Relaxed surfaces of AlTa2CrO8 (Cmm2)

Miller indices refer to the conventional cell with roughly a = 6.5 Å, b = 6.5 Å, c = 6.0 Å. A slab's termination, or an adsorbate's site, needn't be the most stable one. Unless it was free, the lattice is the bulk crystal's, which may come from another functional.

A (010) slab (6 Al, 6 Cr, 48 O and 12 Ta atoms), relaxed in RPBE:
72
Lattice="8.9656 0 0 0.8381 8.9263 0 0 0 24.2652" pbc="T T F"
O 5.372 3.949 7.464
O 1.308 8.412 7.464
O 7.422 1.695 7.593
O 3.358 6.158 7.594
O 4.821 1.41 8.638
Ta 6.349 2.875 8.6
O 7.95 4.257 8.639
O 0.757 5.873 8.638
Ta 2.286 7.339 8.6
O 3.887 8.72 8.639
O 1.046 1.951 8.661
O 2.864 3.603 8.661
O 5.948 6.414 8.661
O 7.766 8.066 8.661
Cr 8.45 0.569 8.767
Cr 4.386 5.032 8.768
Al 2.946 1.688 8.915
Ta 0.956 3.878 8.947
Al 7.847 6.151 8.915
Ta 5.858 8.341 8.947
O 7.428 1.686 10.159
O 5.472 3.837 10.17
O 3.365 6.149 10.159
O 1.408 8.3 10.17
O 2.963 1.67 10.774
O 0.94 3.894 10.832
O 7.865 6.133 10.774
O 5.842 8.357 10.832
Ta 3.874 0.668 12.133
O 0.52 1.396 12.132
Ta 7.549 1.555 12.132
O 5.448 1.868 12.133
Cr 1.97 2.76 12.133
O 7.435 3.676 12.132
Al 5.465 3.844 12.133
O 3.464 4.076 12.133
Ta 8.776 5.132 12.133
O 5.422 5.859 12.132
Ta 3.486 6.019 12.133
O 1.385 6.331 12.133
Cr 6.871 7.223 12.133
O 3.371 8.14 12.132
Al 1.402 8.307 12.133
O 8.366 8.539 12.133
O 0.937 3.891 13.433
O 5.839 8.354 13.433
O 2.963 1.67 13.491
O 7.865 6.133 13.491
O 7.431 1.688 14.106
O 5.472 3.837 14.096
O 3.367 6.151 14.106
O 1.408 8.3 14.096
Ta 0.951 3.874 15.318
Ta 5.853 8.337 15.318
Al 2.946 1.688 15.35
Al 7.848 6.151 15.35
Cr 8.447 0.567 15.497
Cr 4.383 5.03 15.498
O 4.822 1.409 15.626
O 1.047 1.949 15.604
O 2.862 3.604 15.604
O 7.95 4.258 15.627
O 0.758 5.872 15.626
O 5.949 6.412 15.604
O 7.764 8.068 15.604
O 3.886 8.722 15.627
Ta 6.347 2.874 15.665
Ta 2.284 7.337 15.665
O 7.423 1.695 16.671
O 3.359 6.159 16.672
O 5.37 3.947 16.801
O 1.306 8.411 16.801

A (010) slab with H added as an adsorbate (6 Al, 6 Cr, 1 H, 48 O and 12 Ta atoms), relaxed in RPBE with the first 44 atoms held:
73
Lattice="8.9656 0 0 0.8381 8.9263 0 0 0 24.2652" pbc="T T F"
O 5.372 3.949 6.214
O 1.308 8.412 6.214
O 7.422 1.695 6.343
O 3.358 6.158 6.344
O 4.821 1.41 7.388
O 1.046 1.951 7.411
Ta 6.349 2.875 7.35
O 2.864 3.603 7.411
O 7.95 4.257 7.389
O 0.757 5.873 7.388
O 5.948 6.414 7.411
Ta 2.286 7.339 7.35
O 7.766 8.066 7.411
O 3.887 8.72 7.389
Cr 8.45 0.569 7.517
Cr 4.386 5.032 7.518
Al 2.946 1.688 7.665
Ta 0.956 3.878 7.697
Al 7.847 6.151 7.665
Ta 5.858 8.341 7.697
O 7.428 1.686 8.909
O 5.472 3.837 8.92
O 3.365 6.149 8.909
O 1.408 8.3 8.92
O 2.963 1.67 9.524
O 7.865 6.133 9.524
O 0.94 3.894 9.582
O 5.842 8.357 9.582
Ta 3.874 0.668 10.883
O 0.52 1.396 10.882
Ta 7.549 1.555 10.882
O 5.448 1.868 10.883
Cr 1.97 2.76 10.883
O 7.435 3.676 10.882
Al 5.465 3.844 10.883
O 3.464 4.076 10.883
Ta 8.776 5.132 10.883
O 5.422 5.859 10.882
Ta 3.486 6.019 10.883
O 1.385 6.331 10.883
Cr 6.871 7.223 10.883
O 3.371 8.14 10.882
Al 1.402 8.307 10.883
O 8.366 8.539 10.883
O 0.941 3.885 12.205
O 5.847 8.353 12.205
O 2.958 1.663 12.277
O 7.87 6.137 12.278
O 7.429 1.688 12.915
O 5.469 3.841 12.887
O 3.365 6.149 12.937
O 1.402 8.307 12.867
Al 2.955 1.682 14.103
Ta 0.959 3.863 14.064
Al 7.851 6.139 14.102
Ta 5.869 8.333 14.064
Cr 4.437 4.973 14.216
Cr 8.428 0.589 14.295
Ta 2.243 7.384 14.326
O 4.828 1.394 14.425
O 1.05 1.938 14.392
Ta 6.374 2.846 14.446
O 2.879 3.595 14.38
O 7.963 4.25 14.427
O 0.795 5.879 14.405
O 5.954 6.396 14.378
O 7.776 8.059 14.394
O 3.876 8.684 14.405
O 7.431 1.685 15.497
O 3.39 6.124 15.532
O 5.381 3.935 15.573
O 1.338 8.377 15.572
H 3.491 5.996 16.485

A (010) slab with H added as an adsorbate (6 Al, 6 Cr, 1 H, 48 O and 12 Ta atoms), relaxed in RPBE with the first 44 atoms held:
73
Lattice="8.9656 0 0 0.8381 8.9263 0 0 0 24.2652" pbc="T T F"
O 5.372 3.949 6.214
O 1.308 8.412 6.214
O 7.422 1.695 6.343
O 3.358 6.158 6.344
O 4.821 1.41 7.388
O 1.046 1.951 7.411
Ta 6.349 2.875 7.35
O 2.864 3.603 7.411
O 7.95 4.257 7.389
O 0.757 5.873 7.388
O 5.948 6.414 7.411
Ta 2.286 7.339 7.35
O 7.766 8.066 7.411
O 3.887 8.72 7.389
Cr 8.45 0.569 7.517
Cr 4.386 5.032 7.518
Al 2.946 1.688 7.665
Ta 0.956 3.878 7.697
Al 7.847 6.151 7.665
Ta 5.858 8.341 7.697
O 7.428 1.686 8.909
O 5.472 3.837 8.92
O 3.365 6.149 8.909
O 1.408 8.3 8.92
O 2.963 1.67 9.524
O 7.865 6.133 9.524
O 0.94 3.894 9.582
O 5.842 8.357 9.582
Ta 3.874 0.668 10.883
O 0.52 1.396 10.882
Ta 7.549 1.555 10.882
O 5.448 1.868 10.883
Cr 1.97 2.76 10.883
O 7.435 3.676 10.882
Al 5.465 3.844 10.883
O 3.464 4.076 10.883
Ta 8.776 5.132 10.883
O 5.422 5.859 10.882
Ta 3.486 6.019 10.883
O 1.385 6.331 10.883
Cr 6.871 7.223 10.883
O 3.371 8.14 10.882
Al 1.402 8.307 10.883
O 8.366 8.539 10.883
O 0.94 3.89 12.216
O 5.847 8.36 12.215
O 2.963 1.671 12.276
O 7.863 6.132 12.274
O 7.397 1.704 12.933
O 5.482 3.828 12.889
O 3.371 6.141 12.902
O 1.41 8.296 12.897
Al 2.944 1.678 14.097
Ta 0.971 3.881 14.078
Al 7.847 6.146 14.098
Ta 5.854 8.328 14.078
Cr 4.367 5.049 14.226
Cr 8.481 0.528 14.296
Ta 6.44 2.781 14.344
O 4.841 1.426 14.443
O 1.045 1.946 14.392
O 2.878 3.597 14.399
O 7.931 4.232 14.424
O 0.755 5.864 14.426
O 5.943 6.4 14.376
Ta 2.298 7.321 14.443
O 7.769 8.059 14.397
O 3.892 8.714 14.424
O 7.427 1.678 15.481
O 3.371 6.127 15.462
O 5.393 3.963 15.636
O 1.328 8.389 15.599
H 4.948 3.811 16.48
